Relaxed point defects in TeSO5 (P-1)

Each is one defect in a periodic cell, named by the atoms that it adds and removes. Nearby atoms may have rearranged, and its site needn't be the most stable one. Unless it was free, the lattice is the bulk crystal's, which may come from another functional.

One O vacancy (O79S16Te16, charge +1, atomic moments summing to 0.7 μB), loosely relaxed in r2SCAN+rVV10:
111
Lattice="-6.9636 8.1846 0.1051 -3.9406 -0.9886 -11.0699 -9.3852 -8.2945 0.0602" pbc="T T T"
O -11.273 -4.869 -10.84
O -17.921 -2.06 -10.842
O -9.982 3.374 -10.688
O -11.291 -7.28 -10.583
O -10.085 0.959 -10.587
S -13.239 3.955 -10.549
S -14.481 -4.225 -10.439
O -7.766 -4.149 -10.238
O -15.914 -4.108 -9.978
O -4.399 -0.258 -9.69
S -5.874 -0.05 -9.692
O -12.574 -0.291 -9.612
S -14.046 -0.062 -9.602
O -13.637 -4.126 -9.271
Te -11.156 -2.381 -9.295
O -12.512 4.121 -9.302
Te -9.895 5.875 -9.266
O -6.135 1.302 -9.098
O -14.288 1.291 -9.001
O -6.592 -1.048 -8.94
O -14.764 -1.057 -8.847
O -9.798 -3.561 -8.686
O -10.112 -0.88 -8.689
Te -11.757 -7.22 -8.505
O -18.308 -0.908 -8.529
Te -10.533 0.993 -8.515
O -8.561 4.757 -8.508
O -9.92 -6.795 -8.306
Te -7.928 -3.377 -8.336
O -8.706 1.467 -8.316
Te -16.102 -3.353 -7.971
O -7.857 -5.021 -7.46
O -6.566 3.173 -7.45
O -11.922 -2.312 -7.37
O -10.8 5.919 -7.37
Te -7.151 1.407 -7.181
O -10.807 3.497 -7.199
O -12.016 -4.726 -7.13
Te -15.318 1.344 -7.085
O -4.687 1.181 -6.754
O -12.757 1.001 -6.685
S -11.288 4.695 -6.601
S -12.459 -3.501 -6.55
O -5.753 -3.349 -6.479
O -11.81 -7.76 -6.433
O -13.889 -3.301 -6.363
O -8.916 -2.702 -6.358
O -10.463 0.458 -6.428
O -7.514 5.167 -6.066
O -16.18 -0.845 -5.97
O -9.64 -6.015 -5.746
S -11.755 0.716 -5.666
S -3.706 0.817 -5.736
O -8.411 2.243 -5.71
O -7.367 -0.939 -5.583
O -11.82 -3.303 -5.178
S -8.291 -2.001 -5.215
O -10.631 4.871 -5.211
S -16.593 -1.939 -5.131
O -4.089 -0.322 -4.928
O -12.781 -6.33 -4.77
O -12.063 -0.401 -4.803
O -11.496 1.92 -4.805
O -14.523 2.099 -4.484
O -6.38 2.262 -4.46
O -8.517 6.659 -4.484
S -8.981 -5.817 -4.387
O -9.367 -1.536 -4.3
S -7.815 2.429 -4.318
O -15.656 -2.292 -4.075
Te -4.93 -2.472 -3.947
O -9.341 -4.547 -3.848
Te -13.091 -2.485 -3.716
O -8.306 3.636 -3.731
O -9.555 -6.972 -3.555
O -8.369 1.221 -3.536
O -12.525 3.963 -3.455
O -13.666 -4.262 -3.431
Te -12.389 2.202 -2.829
Te -4.207 2.298 -2.824
O -11.538 -2.563 -2.594
O -10.42 5.742 -2.641
O -1.987 -0.174 -2.379
Te -8.551 6.147 -2.434
O -11.723 -5.814 -2.338
O -10.558 2.436 -2.328
Te -9.759 -2.084 -2.161
O -10.212 -0.223 -2.226
O -6.192 -2.272 -2.072
O -13.745 -0.044 -1.951
O -5.658 0.077 -2.022
O -14.12 -2.405 -1.769
Te -10.376 -6.952 -1.658
O -7.978 -5.345 -1.636
Te -9.191 1.317 -1.638
O -6.634 3.036 -1.609
S -6.343 -0.985 -1.343
O -7.829 -0.742 -1.254
S -14.431 -1.063 -1.202
O -15.911 -0.887 -1.197
O -12.66 2.942 -0.848
O -4.392 3.023 -0.828
S -7.142 -5.119 -0.471
S -5.852 3.168 -0.395
O -9.061 6.168 -0.341
O -10.355 -4.355 -0.249
O -10.311 -1.939 -0.204
O -9.07 3.748 -0.229
O -2.38 0.98 -0.042
O -5.856 -1.147 0.055
O -10.564 0.988 0.055
